Relaxed surfaces of Al2ScO6In (P2/m)

Miller indices refer to the conventional cell with roughly a = 12.7 Å, b = 3.1 Å, c = 5.9 Å, beta = 101.4°. A slab's termination, or an adsorbate's site, needn't be the most stable one. Unless it was free, the lattice is the bulk crystal's, which may come from another functional.

A (100) slab (4 Al, 2 In, 12 O and 2 Sc atoms), relaxed in r2SCAN:
20
Lattice="3.1373 0 0 0 5.8805 0 0 0 26.8796" pbc="T T F"
O 0 2.754 7.471
Al 1.569 3.075 8.122
O 1.569 4.796 8.736
In 0 0.245 9.118
O 1.569 1.708 9.408
O 0 0.384 11.349
Sc 1.569 1.929 11.533
O 0 3.237 11.543
Al 0 4.798 12.361
O 1.569 4.85 13.239
O 1.569 1.801 13.641
Al 0 1.853 14.519
O 0 3.414 15.336
Sc 1.569 4.722 15.347
O 0 0.387 15.53
O 1.569 4.943 17.471
In 0 0.525 17.761
O 1.569 1.856 18.144
Al 1.569 3.576 18.757
O 0 3.898 19.408

A (100) slab with F added as an adsorbate (8 Al, 1 F, 4 In, 24 O and 4 Sc atoms, net moment 1 μB), relaxed in r2SCAN with the first 30 atoms held:
41
Lattice="-6.2746 0 0 -3.1373 -5.8805 0 0 0 26.8796" pbc="T T F"
O -6.275 -3.127 6.221
O -3.137 -3.127 6.221
Al -4.706 -2.805 6.872
Al -1.569 -2.805 6.872
O -4.706 -1.085 7.486
O -1.569 -1.085 7.486
In -6.275 -5.635 7.868
In -3.137 -5.635 7.868
O -7.843 -4.172 8.158
O -4.706 -4.172 8.158
O -6.275 -5.497 10.099
O -3.137 -5.497 10.099
Sc -7.843 -3.951 10.283
Sc -4.706 -3.951 10.283
O -6.275 -2.644 10.293
O -3.137 -2.644 10.293
Al -6.275 -1.083 11.111
Al -3.137 -1.083 11.111
O -4.706 -1.03 11.989
O -1.569 -1.03 11.989
O -7.843 -4.08 12.391
O -4.706 -4.08 12.391
Al -6.275 -4.027 13.269
Al -3.137 -4.027 13.269
O -6.275 -2.466 14.086
O -3.137 -2.466 14.086
Sc -4.706 -1.159 14.097
Sc -1.569 -1.159 14.097
O -6.275 -5.493 14.28
O -3.137 -5.493 14.28
O -4.713 -0.933 16.235
O -1.566 -0.935 16.233
In -6.276 -5.328 16.467
In -3.14 -5.286 16.557
O -7.81 -3.945 16.744
O -4.743 -3.943 16.737
Al -4.654 -2.3 17.436
Al -1.625 -2.299 17.438
O -6.276 -2.315 18.211
O -3.14 -2.036 18.177
F -6.288 -0.179 18.484

A (100) slab with F added as an adsorbate (8 Al, 1 F, 4 In, 24 O and 4 Sc atoms, net moment 1 μB), relaxed in r2SCAN with the first 30 atoms held:
41
Lattice="-6.2746 0 0 -3.1373 -5.8805 0 0 0 26.8796" pbc="T T F"
O -6.275 -3.127 6.221
O -3.137 -3.127 6.221
Al -4.706 -2.805 6.872
Al -1.569 -2.805 6.872
O -4.706 -1.085 7.486
O -1.569 -1.085 7.486
In -6.275 -5.635 7.868
In -3.137 -5.635 7.868
O -7.843 -4.172 8.158
O -4.706 -4.172 8.158
O -6.275 -5.497 10.099
O -3.137 -5.497 10.099
Sc -7.843 -3.951 10.283
Sc -4.706 -3.951 10.283
O -6.275 -2.644 10.293
O -3.137 -2.644 10.293
Al -6.275 -1.083 11.111
Al -3.137 -1.083 11.111
O -4.706 -1.03 11.989
O -1.569 -1.03 11.989
O -7.843 -4.08 12.391
O -4.706 -4.08 12.391
Al -6.275 -4.027 13.269
Al -3.137 -4.027 13.269
O -6.275 -2.466 14.086
O -3.137 -2.466 14.086
Sc -4.706 -1.159 14.097
Sc -1.569 -1.159 14.097
O -6.275 -5.493 14.28
O -3.137 -5.493 14.28
O -1.567 -1.029 16.166
O -4.708 -3.801 16.293
O -4.709 -0.854 16.299
In -6.2 -5.307 16.558
In -3.205 -5.298 16.556
O -7.836 -4.048 16.899
Al -4.699 -2.347 17.31
Al -1.574 -2.331 17.425
O -6.244 -2.237 18.117
O -3.167 -2.218 18.118
F -4.687 -5.474 18.199
